Relaxed structures from a DFT study of interstitial H near the interface of Si3N4 on Si(001)

They can include metastable forms and reference structures, such as a clean host or a free molecule. Learned potentials proposed many of the starting structures, and made any amorphous part.

A periodic cell (H37N144Si326, net moment 1 μB), relaxed in HSE06:
507
Lattice="11.5491 11.5491 0 -11.5491 11.5491 0 0.5542 0.4135 28.1478" pbc="T T T"
Si -4.988 8.945 0.033
Si 6.558 8.945 0.035
N -4.68 15.082 0.036
N 6.873 15.082 0.038
N -0.134 5.009 0.113
N -5 10.632 0.122
N 6.55 10.632 0.127
N -0.138 16.565 0.123
H 0.093 5.984 0.261
H 0.091 17.538 0.278
N -7.505 15.492 0.469
N 4.049 15.501 0.477
N -7.394 11.773 0.574
N 4.155 11.773 0.58
Si -1.842 12.001 0.811
Si 9.709 12.004 0.808
Si -1.622 4.547 0.982
Si -1.831 8.471 0.967
Si -1.627 16.101 0.988
Si -1.833 20.024 0.964
Si 2.49 3.461 1.146
Si -9.002 11.519 1.235
Si 2.548 11.52 1.242
Si 2.495 15.017 1.153
Si -5.904 15.349 1.216
Si 5.651 15.351 1.219
Si 2.822 7.716 1.346
Si 2.823 19.267 1.346
Si -5.908 11.407 1.411
Si 5.642 11.408 1.416
Si -6.332 7.827 1.553
Si 5.215 7.828 1.556
Si -1.583 2.364 2.223
Si -1.584 13.913 2.223
Si 2.129 5.653 2.35
Si -1.775 6.384 2.374
Si 2.13 17.205 2.353
Si -1.776 17.939 2.377
Si -5.656 5.804 2.515
Si -1.916 10.199 2.489
Si 9.633 10.202 2.487
Si -5.659 17.351 2.514
Si -9.383 9.635 2.578
Si 2.167 9.632 2.578
Si -5.556 13.46 2.575
Si 5.993 13.461 2.577
Si -9.278 13.351 2.705
Si 2.273 13.355 2.708
Si -5.832 9.672 2.931
Si 5.717 9.672 2.934
Si 0.186 6.045 3.702
Si -3.514 13.7 3.726
Si 8.035 13.701 3.727
Si 0.186 17.596 3.703
Si 0.204 2.141 3.788
Si -3.669 6.042 3.775
Si 0.104 9.872 3.766
Si 0.205 13.692 3.788
Si -3.67 17.592 3.775
Si 0.102 21.422 3.766
Si 3.971 5.761 3.888
Si 3.972 17.312 3.889
Si -3.724 9.838 3.954
Si 7.825 9.84 3.954
Si -7.4 13.469 4.056
Si 4.15 13.47 4.06
Si -7.708 9.725 4.22
Si 3.84 9.723 4.222
Si -3.622 4.068 5.119
Si 0.182 4.098 5.112
Si 0.17 7.915 5.141
Si -3.618 15.617 5.117
Si 0.184 15.65 5.112
Si 0.17 19.467 5.141
Si 0.166 0.213 5.189
Si -3.695 7.877 5.244
Si 7.854 7.878 5.243
Si -3.653 11.807 5.224
Si 0.171 11.761 5.188
Si 7.893 11.808 5.226
Si 3.951 7.688 5.316
Si -7.5 15.464 5.301
Si 4.048 15.467 5.304
Si 3.951 19.239 5.316
Si -7.542 11.66 5.491
Si 4.004 11.658 5.492
Si -1.723 4.042 6.516
Si -1.719 15.593 6.516
Si 2.064 4.018 6.561
Si -5.619 7.826 6.597
Si -1.737 7.845 6.551
Si 2.024 7.834 6.612
Si 5.931 7.825 6.598
Si -1.732 11.708 6.589
Si 9.81 11.712 6.594
Si -5.527 15.565 6.559
Si 2.064 15.569 6.565
Si 6.019 15.567 6.562
Si -1.737 19.396 6.55
Si 2.024 19.384 6.612
Si -9.535 11.736 6.681
Si -5.535 11.719 6.678
Si 2.014 11.739 6.687
Si 6.009 11.716 6.679
Si -1.743 2.13 7.911
Si -1.738 5.933 7.932
Si -1.74 9.753 7.948
Si -1.724 13.674 7.902
Si -1.735 17.486 7.933
Si -1.742 21.304 7.948
Si 2.039 2.135 7.977
Si -5.583 5.92 7.957
Si 2.055 5.918 7.957
Si -5.577 9.743 7.971
Si 5.97 9.741 7.973
Si -9.481 9.755 7.972
Si 2.069 9.754 7.973
Si -5.566 13.676 7.972
Si 2.04 13.688 7.987
Si 5.966 13.674 7.971
Si -5.578 17.465 7.955
Si 2.055 17.47 7.96
Si 0.135 2.126 9.335
Si -3.663 5.934 9.306
Si 0.16 5.914 9.33
Si 4.012 5.938 9.279
Si -3.664 9.723 9.332
Si 0.168 9.729 9.349
Si 7.884 9.722 9.333
Si -7.529 9.758 9.302
Si 4.018 9.757 9.305
Si -7.538 13.678 9.28
Si -3.623 13.663 9.292
Si 0.139 13.679 9.347
Si 4.006 13.684 9.297
Si 7.894 13.666 9.3
Si -3.659 17.48 9.307
Si 0.162 17.466 9.335
Si 4.008 17.49 9.286
Si 0.167 21.278 9.347
Si -7.529 11.715 10.592
Si -3.65 11.71 10.601
Si 0.168 11.705 10.629
Si 4.013 11.713 10.6
Si 7.882 11.709 10.604
Si 11.713 11.706 10.622
Si 0.162 4.034 10.723
Si 4.009 4.041 10.659
Si -3.679 7.807 10.733
Si 0.174 7.799 10.739
Si 4.018 7.826 10.693
Si -3.637 15.573 10.676
Si 0.169 15.592 10.736
Si 3.996 15.603 10.68
Si 7.859 15.582 10.682
Si -3.681 19.355 10.734
Si 0.176 19.352 10.743
Si 4.014 19.381 10.697
Si -9.446 11.733 11.949
Si -5.593 11.743 11.917
Si 5.942 11.743 11.931
Si -1.779 4.02 12.039
Si -1.746 11.647 11.973
Si 9.793 11.649 11.961
Si 2.101 11.732 11.965
Si -5.595 15.57 11.978
Si 5.913 15.616 12.038
Si 2.115 4.047 12.065
Si -5.63 7.812 12.096
Si -1.757 7.77 12.099
Si 2.118 7.801 12.108
Si 5.918 7.803 12.097
Si -1.745 15.595 12.085
Si 2.108 15.611 12.093
Si -1.758 19.318 12.1
Si 2.117 19.365 12.117
Si 2.146 2.083 13.341
Si -5.566 9.847 13.279
Si 2.065 9.822 13.328
Si 5.953 9.843 13.299
Si -5.654 13.648 13.299
Si -1.734 13.587 13.271
Si 9.799 13.584 13.259
Si 5.881 13.659 13.308
Si 2.072 21.389 13.327
Si -1.737 9.737 13.373
Si 9.788 9.74 13.352
Si 2.141 13.636 13.355
Si -1.798 5.857 13.514
Si -5.611 17.377 13.473
Si 2.146 5.889 13.566
Si 5.878 17.447 13.556
Si -1.745 17.45 13.579
Si 2.137 17.465 13.595
Si -3.689 13.553 14.527
Si 7.849 13.55 14.527
Si 0.176 1.999 14.58
Si -7.502 10.004 14.567
Si 4.009 9.996 14.601
Si 0.182 13.55 14.609
Si -3.679 9.723 14.683
Si 7.856 9.723 14.68
Si 0.179 9.754 14.745
Si 0.154 21.312 14.71
Si -7.517 13.713 14.772
Si 4.025 13.738 14.783
Si -3.741 5.827 14.913
Si 0.148 5.821 14.864
Si -3.729 17.37 14.902
Si 4.099 5.813 15.001
Si 0.207 17.468 14.973
Si 4.022 17.464 15.104
Si 4.269 8.069 15.822
Si -3.697 11.708 15.925
Si 7.842 11.705 15.929
Si -7.438 8.208 15.972
Si 11.639 11.712 16.011
Si 0.162 3.763 16.081
Si 0.185 7.813 16.121
Si 7.792 7.845 16.139
Si 0.119 11.713 16.061
Si -7.534 11.812 16.12
Si 4 11.838 16.131
Si -3.681 15.274 16.077
Si 0.161 15.344 16.091
Si 7.855 15.272 16.076
Si -3.774 7.852 16.152
Si 0.291 19.517 16.244
Si -7.538 15.329 16.547
Si 3.987 15.364 16.567
Si 2.388 7.364 16.855
H -1.835 9.771 17.086
H 9.619 9.796 17.116
Si -1.758 3.141 17.276
Si -1.802 8.285 17.326
Si -1.86 12.223 17.279
Si 9.684 12.221 17.274
Si -1.751 14.701 17.29
Si -1.798 19.857 17.308
Si 5.92 8.485 17.443
Si -5.518 11.692 17.387
Si 6.014 11.69 17.386
Si -9.561 11.79 17.388
Si 2.35 20.229 17.396
Si -5.648 8.518 17.458
Si 2.008 11.941 17.453
Si -5.376 14.748 17.644
Si 6.158 14.757 17.648
Si 1.814 3.322 17.72
Si 1.795 14.946 17.744
H 2.702 9.815 18.119
N 6.038 10.1 18.146
N -5.464 10.119 18.166
N -9.446 10.251 18.248
N 1.629 1.65 18.462
N 2.813 7.366 18.52
N 2.212 10.608 18.509
N -5.263 13.088 18.461
N 6.267 13.091 18.462
N 1.617 13.317 18.512
N 2.767 18.993 18.556
N 5.678 7.344 18.731
N -5.902 7.371 18.736
H 6.404 6.637 18.787
H -5.187 6.652 18.791
H 0.109 7.334 18.847
N -1.743 3.994 18.861
N 1.335 4.54 18.931
H -4.73 10.08 18.88
H 6.742 10.06 18.889
N -1.746 15.555 18.877
N -4.904 15.869 18.944
N 6.645 15.883 18.94
N 1.317 16.153 18.947
H 0.033 18.766 18.906
N 4.023 5.078 19.441
Si 4.217 6.798 19.418
Si -1.593 11.175 19.399
Si 9.937 11.158 19.392
N 4.009 16.657 19.443
Si 4.172 18.39 19.414
N -0.413 21.439 19.438
Si 1.415 7.443 19.52
N -0.373 9.919 19.482
Si 1.356 18.895 19.55
Si -1.68 8.739 19.635
Si -1.727 20.273 19.619
Si -3.321 4.072 19.663
Si -0.216 4.25 19.746
Si -3.326 15.62 19.674
Si -0.228 15.845 19.767
Si 1.25 21.708 19.785
Si 1.264 10.258 19.895
Si 0.794 1.374 20.032
N -2.762 10.09 20.126
N 8.759 10.089 20.121
Si 0.783 12.991 20.082
N 10.685 12.424 20.205
N -0.877 12.485 20.174
Si -5.124 13.238 20.221
Si 6.415 13.254 20.22
Si -6.18 15.83 20.194
Si 5.369 15.863 20.19
Si 2.455 4.937 20.256
H -1.513 13.261 20.314
Si 2.463 16.469 20.282
H 10.067 13.203 20.399
N 1.772 8.81 20.513
N 0.511 2.93 20.643
N -3.722 14.18 20.622
N 7.827 14.185 20.611
N 1.644 20.299 20.552
N -6.444 14.24 20.704
N 5.109 14.271 20.711
N 0.515 14.546 20.676
N 1.745 6.4 20.794
N -9.942 11.547 20.795
N 1.743 17.906 20.84
H -7.536 10.258 20.887
H 3.982 10.321 20.901
N 1.516 11.626 20.947
N -2.225 7.775 20.988
H -5.396 8.676 21.043
N -2.262 19.33 20.993
N -3.143 5.061 21.074
H 6.122 8.681 21.071
N -3.166 16.611 21.085
N 4.177 7.167 21.18
N 4.159 18.736 21.186
N -0.586 5.071 21.257
N -0.614 16.657 21.278
Si 2.613 7.754 21.533
N -5.54 12.117 21.514
N 6.003 12.142 21.521
Si 2.585 19.294 21.536
H -5.018 5.803 21.595
Si -3.175 9.231 21.6
Si 8.352 9.24 21.601
H -5.022 17.307 21.61
Si -1.939 6.159 21.678
N -4.901 9.239 21.73
N 6.625 9.261 21.738
N -5.773 16.633 21.668
N 5.787 16.672 21.659
Si -1.972 17.723 21.689
N 3.069 4.402 21.804
N 3.099 15.952 21.824
N -7.546 10.413 21.894
N 3.987 10.453 21.912
Si -0.292 3.49 22.031
Si -3.243 15.153 21.997
Si 8.314 15.151 21.985
Si -0.3 15.085 22.061
Si 4.284 5.695 22.209
Si -8.889 11.486 22.226
Si -6.654 13.338 22.163
Si 4.902 13.373 22.175
Si 4.293 17.271 22.214
Si -5.83 10.582 22.297
Si 5.703 10.608 22.305
Si 2.656 11.532 22.288
N -1.757 2.778 22.367
N -8.371 13.135 22.361
N 3.192 13.169 22.397
N -1.756 14.349 22.382
H 0.056 8.803 22.535
H 0.049 20.298 22.474
Si 2.508 3.119 22.823
H -0.506 11.599 22.821
H 11.021 11.581 22.81
Si 2.513 14.693 22.852
N -0.227 7.98 23.05
N 2.421 8.109 23.116
N -0.239 19.521 23.054
N 2.416 19.644 23.122
N 0.828 3.055 23.207
N -2.562 9.553 23.23
N 8.973 9.558 23.23
N 0.828 14.631 23.227
N -2.252 6.43 23.413
N -2.276 17.988 23.42
N -3.547 15.369 23.708
N 8.015 15.371 23.695
Si -1.72 8.094 23.828
N -9.454 10.856 23.8
N 2.109 10.868 23.845
N -0.65 11.543 23.827
N 10.891 11.541 23.818
N -6.103 13.578 23.82
N 5.456 13.602 23.833
Si -1.731 19.65 23.826
N 4.223 5.951 23.913
Si 1.121 7.445 23.936
N -3.313 12.506 23.869
N 8.23 12.508 23.874
Si -2.431 13.978 23.905
Si 9.12 13.974 23.895
N 4.231 17.508 23.922
Si 1.11 18.994 23.941
N -5.476 10.823 24.007
N 6.062 10.839 24.015
N 1.373 5.804 24.102
N 1.372 17.357 24.121
Si -2.31 11.092 24.186
Si 9.231 11.092 24.188
H 4.435 7.94 24.252
Si 2.675 9.273 24.327
H 4.426 19.486 24.257
Si 2.668 20.82 24.317
N 3.088 3.531 24.364
N 3.085 15.096 24.396
Si -3.145 5.334 24.476
H 0.612 5.294 24.539
Si -4.949 12.433 24.45
Si 6.597 12.445 24.46
Si -3.156 16.886 24.483
H 0.618 16.845 24.569
Si 2.836 5.203 24.748
N -7.248 8.843 24.696
N 4.307 8.841 24.699
Si 0.451 2.76 24.834
Si 0.8 11.561 24.796
Si 0.449 14.319 24.849
Si 2.841 16.771 24.765
Si 0.8 23.105 24.773
N -4.497 6.298 24.894
N -4.509 17.848 24.896
Si 5.492 5.643 25.021
Si 5.501 17.195 25.026
N -1.255 2.535 25.059
N -1.258 14.089 25.07
Si -7.081 14.341 25.067
Si 4.47 14.353 25.083
N 1.409 8.456 25.325
Si -5.981 9.776 25.291
Si 5.567 9.782 25.294
N 1.404 20.009 25.324
N 1.301 1.498 25.532
N 1.295 13.054 25.548
N -1.451 19.963 25.549
N -1.445 8.41 25.551
N -6.317 15.69 25.787
N 5.237 15.699 25.802
N 0.409 4.096 25.902
N -2.741 10.84 25.857
N 8.804 10.841 25.861
N 0.405 15.651 25.92
N -2.425 4.895 26.01
N -2.429 16.451 26.015
N 0.337 22.283 26.147
Si -1.231 3.734 26.247
N 0.335 10.73 26.16
N -4.967 12.558 26.193
N 6.58 12.563 26.202
N -4.559 8.84 26.285
N 6.984 8.84 26.287
Si 0.116 9.053 26.261
N -7.619 13.277 26.313
N 3.93 13.281 26.322
Si -1.237 15.29 26.257
Si 0.11 20.608 26.255
Si -4.768 7.075 26.448
Si 6.767 7.074 26.449
Si -2.724 9.23 26.355
Si 8.819 9.23 26.356
N 2.819 5.335 26.489
N -6.786 10.579 26.529
N 4.76 10.581 26.534
N 2.821 16.903 26.507
N 5.191 6.517 26.569
N 5.203 18.074 26.572
Si -9.236 13.267 26.941
H -7.507 10.041 26.987
H 4.046 10.039 26.999
Si -3.546 11.935 27.038
Si 8.001 11.937 27.043
Si -6.505 12.182 27.003
Si 5.042 12.184 27.01
Si 2.314 13.274 26.952
Si 4.444 5.059 27.072
Si 4.449 16.622 27.082
Si 1.427 4.571 27.165
Si 1.428 16.13 27.177
H -1.29 3.246 27.626
H -1.305 14.799 27.635
Si -2.959 5.084 27.68
N -3.751 6.585 27.697
Si -2.965 16.639 27.684
N -3.764 18.135 27.7
Si 0.447 11.082 27.838
Si 0.446 22.634 27.826
N 2.072 3.18 27.94
N -2.515 12.867 27.913
N 9.032 12.871 27.915
N 2.076 14.738 27.948
N 0.055 9.255 28.028
N -9.514 11.888 27.997
N 2.034 11.892 28.005
N 0.048 20.812 28.02
H -3.154 7.315 28.072
H 2.999 8.308 28.063
N -2.704 9.001 28.062
N 8.841 8.998 28.062
H -3.786 14.53 28.128
H 7.766 14.529 28.132
H -3.167 18.867 28.071
H 2.995 19.858 28.064
